Relaxed structures: R-3c Cr2O3(01-12) on F-43m ZnS(110)

3 cells of Cr2O3(01-12) on 4 of ZnS(110), with [01-1-1] along [001]; the film is strained by +2.4% and +0.1% in the plane and −1.1% along its normal. The learned potential PET-MAD placed the film on the substrate, for up to three pairs of terminations. DFT then relaxed up to 6 Å on each side of the interface, with the rest of the substrate held and the rest of the film rigid, and the same atoms of each slab alone.

The interface (60 Cr, 90 O, 40 S and 40 Zn atoms), relaxed in r2SCAN+rVV10:
230
Lattice="0 5.3705 0 -15.19 0 0 0 0 50.4" pbc="T T F"
S -11.394 4.121 7.224
S -7.597 4.121 7.224
S -3.799 4.121 7.224
S -0.002 4.121 7.224
Zn -13.294 3.067 7.79
Zn -9.497 3.067 7.79
Zn -5.699 3.067 7.79
Zn -1.902 3.067 7.79
Zn -15.188 5.366 9.165
Zn -11.391 5.366 9.165
Zn -7.593 5.366 9.165
Zn -3.796 5.366 9.165
S -13.29 1.343 9.266
S -9.493 1.343 9.266
S -5.695 1.343 9.266
S -1.898 1.343 9.266
S -11.391 4.047 11.123
S -7.594 4.047 11.123
S -3.796 4.047 11.123
S 0.001 4.047 11.123
Zn -13.29 2.696 11.172
Zn -9.493 2.696 11.172
Zn -5.695 2.696 11.172
Zn -1.898 2.696 11.172
Zn -11.393 0 13.043
Zn -7.595 0 13.043
Zn -3.798 0 13.043
Zn 0 0 13.043
S -13.291 1.343 13.043
S -9.494 1.343 13.043
S -5.696 1.343 13.043
S -1.899 1.343 13.043
Zn -13.291 2.685 14.942
Zn -9.494 2.685 14.942
Zn -5.696 2.685 14.942
Zn -1.899 2.685 14.942
S -11.393 4.028 14.942
S -7.595 4.028 14.942
S -3.798 4.028 14.942
S 0 4.028 14.942
Zn -11.393 0 16.84
Zn -7.595 0 16.84
Zn -3.798 0 16.84
Zn 0 0 16.84
S -13.291 1.343 16.84
S -9.494 1.343 16.84
S -5.696 1.343 16.84
S -1.899 1.343 16.84
Zn -13.291 2.685 18.739
Zn -9.494 2.685 18.739
Zn -5.696 2.685 18.739
Zn -1.899 2.685 18.739
S -11.393 4.028 18.739
S -7.595 4.028 18.739
S -3.798 4.028 18.739
S 0 4.028 18.739
S -5.672 1.292 20.548
Zn -7.617 0.047 20.57
Zn -3.721 0.02 20.573
S -1.809 1.304 20.608
S -13.26 1.381 20.74
S -9.513 1.382 20.692
Zn -15.111 5.306 20.717
Zn -11.405 5.345 20.723
S -3.681 3.852 22.312
Zn -5.639 2.684 22.391
S -7.533 4.029 22.439
Zn -1.77 2.52 22.6
Zn -9.515 2.822 22.559
S -15.14 3.971 22.671
Zn -13.229 2.653 22.766
S -11.374 4.142 22.775
Zn -3.75 0.11 23.794
Zn -7.419 0.37 23.886
S -5.496 1.388 24.242
Zn -0.007 0.017 24.533
S -1.976 1.228 24.476
S -9.199 1.569 24.497
Zn -11.13 0.32 24.67
S -13.267 1.332 24.71
O -10.307 5.086 26.521
O -5.089 5.039 26.647
O -0.024 5.06 26.557
O -11.115 2.387 26.692
O -6.034 2.402 26.742
O -0.852 2.433 26.717
Cr -14.408 1.502 27.013
Cr -9.451 1.515 26.968
Cr -4.396 1.467 27.025
Cr -11.841 4.118 27.148
Cr -1.657 4.15 27.099
Cr -6.709 4.152 27.118
O -7.846 0.354 27.587
O -2.75 0.352 27.638
O -3.275 3.039 27.625
O -8.376 3.053 27.637
O -12.874 0.335 27.706
O -13.42 3.04 27.721
Cr -9.354 4.614 28.328
Cr -11.883 1.89 28.403
Cr -6.858 1.901 28.38
Cr -1.749 1.905 28.355
Cr -14.415 4.61 28.372
Cr -4.268 4.594 28.359
O -10.126 1.047 28.785
O 0 1.049 28.79
O -5.076 1.051 28.801
O -11.08 3.736 28.846
O -0.97 3.759 28.838
O -6.036 3.744 28.853
O -12.691 1.92 30.206
O -7.643 1.923 30.204
O -2.562 1.923 30.186
O -13.641 4.61 30.183
O -8.581 4.617 30.152
O -3.504 4.611 30.192
Cr -14.428 1.063 30.601
Cr -9.364 1.062 30.597
Cr -4.291 1.066 30.598
Cr -11.91 3.748 30.617
Cr -1.786 3.75 30.612
Cr -6.853 3.752 30.613
O -10.367 2.618 31.294
O -5.306 2.619 31.29
O -0.238 2.618 31.291
O -10.905 5.302 31.291
O -5.84 5.305 31.288
O -0.776 5.304 31.292
Cr -11.903 1.49 31.981
Cr -6.84 1.49 31.981
Cr -1.776 1.49 31.981
Cr -14.432 4.174 31.979
Cr -9.368 4.174 31.979
Cr -4.305 4.174 31.979
O -13.654 0.634 32.398
O -8.59 0.634 32.398
O -3.527 0.634 32.398
O -12.68 3.32 32.398
O -7.617 3.32 32.398
O -2.554 3.32 32.398
O -11.123 1.515 33.778
O -6.059 1.515 33.778
O -0.996 1.515 33.778
O -10.148 4.2 33.778
O -5.085 4.2 33.778
O -0.021 4.2 33.778
Cr -14.434 0.66 34.196
Cr -9.371 0.66 34.196
Cr -4.308 0.66 34.196
Cr -11.9 3.347 34.197
Cr -6.837 3.347 34.197
Cr -1.774 3.347 34.197
O -13.458 2.215 34.882
O -8.395 2.215 34.882
O -3.331 2.215 34.882
O -12.877 4.9 34.881
O -7.814 4.9 34.881
O -2.75 4.9 34.881
Cr -11.9 1.084 35.566
Cr -6.837 1.084 35.566
Cr -1.773 1.084 35.566
Cr -14.435 3.77 35.567
Cr -9.371 3.77 35.567
Cr -4.308 3.77 35.567
O -10.149 0.23 35.985
O -5.085 0.23 35.985
O -0.022 0.23 35.985
O -11.122 2.915 35.985
O -6.059 2.915 35.985
O -0.995 2.915 35.985
O -12.68 1.11 37.364
O -7.616 1.11 37.364
O -2.553 1.11 37.364
O -13.654 3.796 37.365
O -8.591 3.796 37.365
O -3.528 3.796 37.365
Cr -14.432 0.256 37.784
Cr -9.369 0.256 37.784
Cr -4.306 0.256 37.784
Cr -11.903 2.94 37.783
Cr -6.839 2.94 37.783
Cr -1.776 2.94 37.783
O -10.345 1.81 38.468
O -5.282 1.81 38.468
O -0.219 1.81 38.468
O -10.926 4.496 38.469
O -5.863 4.496 38.469
O -0.8 4.496 38.469
Cr -11.906 0.574 39.204
Cr -6.843 0.574 39.204
Cr -1.78 0.574 39.204
Cr -14.428 3.259 39.202
Cr -9.364 3.259 39.202
Cr -4.301 3.259 39.202
O -12.685 2.505 39.605
O -7.621 2.505 39.605
O -2.558 2.505 39.605
O -13.649 5.192 39.605
O -8.586 5.192 39.605
O -3.523 5.192 39.605
O -11.104 0.721 40.918
O -6.041 0.721 40.918
O -0.978 0.721 40.918
O -10.163 3.408 40.919
O -5.099 3.408 40.919
O -0.036 3.408 40.919
Cr -11.94 2.668 41.377
Cr -6.877 2.668 41.377
Cr -1.813 2.668 41.377
Cr -14.392 5.353 41.377
Cr -9.329 5.353 41.377
Cr -4.265 5.353 41.377
O -13.457 1.49 42.178
O -8.394 1.49 42.178
O -3.331 1.49 42.178
O -12.874 4.176 42.176
O -7.811 4.176 42.176
O -2.747 4.176 42.176
Cr -11.717 0.263 42.705
Cr -6.653 0.263 42.705
Cr -1.59 0.263 42.705
Cr -14.614 2.948 42.705
Cr -9.551 2.948 42.705
Cr -4.488 2.948 42.705
O -11.146 2.051 43.128
O -6.083 2.051 43.128
O -1.019 2.051 43.128
O -15.185 4.737 43.128
O -10.122 4.737 43.128
O -5.058 4.737 43.128

The strained slab of R-3c Cr2O3(01-12) alone (60 Cr and 90 O atoms), relaxed in r2SCAN+rVV10:
150
Lattice="0 5.3705 0 -15.19 0 0 0 0 30.24" pbc="T T F"
O -11.021 2.362 6.886
O -5.957 2.362 6.886
O -0.894 2.362 6.886
O -15.182 5.048 6.886
O -10.118 5.048 6.886
O -5.055 5.048 6.886
Cr -14.488 1.442 7.332
Cr -9.425 1.442 7.332
Cr -4.361 1.442 7.332
Cr -11.714 4.128 7.332
Cr -6.651 4.128 7.332
Cr -1.587 4.128 7.332
O -12.833 0.327 7.869
O -7.77 0.327 7.869
O -2.707 0.327 7.869
O -13.369 3.012 7.869
O -8.306 3.012 7.869
O -3.242 3.012 7.869
Cr -11.856 1.879 8.593
Cr -6.793 1.879 8.593
Cr -1.729 1.879 8.593
Cr -14.346 4.564 8.593
Cr -9.283 4.564 8.593
Cr -4.22 4.564 8.593
O -15.163 1.018 9.067
O -10.099 1.018 9.067
O -5.036 1.018 9.067
O -11.039 3.704 9.067
O -5.976 3.704 9.067
O -0.913 3.704 9.067
O -12.633 1.894 10.423
O -7.57 1.894 10.423
O -2.506 1.894 10.423
O -13.569 4.579 10.423
O -8.506 4.579 10.423
O -3.442 4.579 10.423
Cr -14.355 1.031 10.847
Cr -9.292 1.031 10.847
Cr -4.228 1.031 10.847
Cr -11.847 3.716 10.847
Cr -6.784 3.716 10.847
Cr -1.72 3.716 10.847
O -10.301 2.584 11.53
O -5.238 2.584 11.53
O -0.175 2.584 11.53
O -10.838 5.27 11.53
O -5.774 5.27 11.53
O -0.711 5.27 11.53
Cr -11.837 1.457 12.217
Cr -6.774 1.457 12.217
Cr -1.71 1.457 12.217
Cr -14.366 4.141 12.216
Cr -9.302 4.141 12.216
Cr -4.239 4.141 12.216
O -13.587 0.601 12.635
O -8.524 0.601 12.635
O -3.461 0.601 12.635
O -12.614 3.287 12.635
O -7.551 3.287 12.635
O -2.487 3.287 12.635
O -11.056 1.482 14.015
O -5.993 1.482 14.015
O -0.93 1.482 14.015
O -15.145 4.167 14.014
O -10.082 4.167 14.014
O -5.019 4.167 14.014
Cr -14.368 0.627 14.433
Cr -9.305 0.627 14.433
Cr -4.241 0.627 14.433
Cr -11.834 3.314 14.434
Cr -6.771 3.314 14.434
Cr -1.708 3.314 14.434
O -13.392 2.182 15.118
O -8.329 2.182 15.118
O -3.265 2.182 15.118
O -12.811 4.867 15.118
O -7.748 4.867 15.118
O -2.684 4.867 15.118
Cr -11.834 1.051 15.802
Cr -6.771 1.051 15.802
Cr -1.707 1.051 15.802
Cr -14.369 3.737 15.804
Cr -9.305 3.737 15.804
Cr -4.242 3.737 15.804
O -15.146 0.197 16.222
O -10.082 0.197 16.222
O -5.019 0.197 16.222
O -11.056 2.882 16.222
O -5.992 2.882 16.222
O -0.929 2.882 16.222
O -12.614 1.077 17.601
O -7.55 1.077 17.601
O -2.487 1.077 17.601
O -13.588 3.763 17.602
O -8.525 3.763 17.602
O -3.461 3.763 17.602
Cr -14.366 0.223 18.02
Cr -9.303 0.223 18.02
Cr -4.239 0.223 18.02
Cr -11.836 2.907 18.019
Cr -6.773 2.907 18.019
Cr -1.71 2.907 18.019
O -10.279 1.777 18.705
O -5.216 1.777 18.705
O -0.152 1.777 18.705
O -10.86 4.463 18.705
O -5.797 4.463 18.705
O -0.734 4.463 18.705
Cr -11.84 0.54 19.44
Cr -6.777 0.54 19.44
Cr -1.714 0.54 19.44
Cr -14.362 3.226 19.439
Cr -9.298 3.226 19.439
Cr -4.235 3.226 19.439
O -12.618 2.472 19.842
O -7.555 2.472 19.842
O -2.492 2.472 19.842
O -13.583 5.159 19.842
O -8.52 5.159 19.842
O -3.457 5.159 19.842
O -11.038 0.688 21.155
O -5.975 0.688 21.155
O -0.912 0.688 21.155
O -15.16 3.374 21.155
O -10.096 3.374 21.155
O -5.033 3.374 21.155
Cr -11.874 2.635 21.614
Cr -6.81 2.635 21.614
Cr -1.747 2.635 21.614
Cr -14.326 5.32 21.614
Cr -9.262 5.32 21.614
Cr -4.199 5.32 21.614
O -13.391 1.457 22.415
O -8.328 1.457 22.415
O -3.264 1.457 22.415
O -12.808 4.143 22.413
O -7.745 4.143 22.413
O -2.681 4.143 22.413
Cr -11.651 0.23 22.941
Cr -6.587 0.23 22.941
Cr -1.524 0.23 22.941
Cr -14.548 2.915 22.941
Cr -9.485 2.915 22.941
Cr -4.422 2.915 22.941
O -11.08 2.018 23.364
O -6.016 2.018 23.364
O -0.953 2.018 23.364
O -15.119 4.705 23.365
O -10.056 4.705 23.365
O -4.992 4.705 23.365
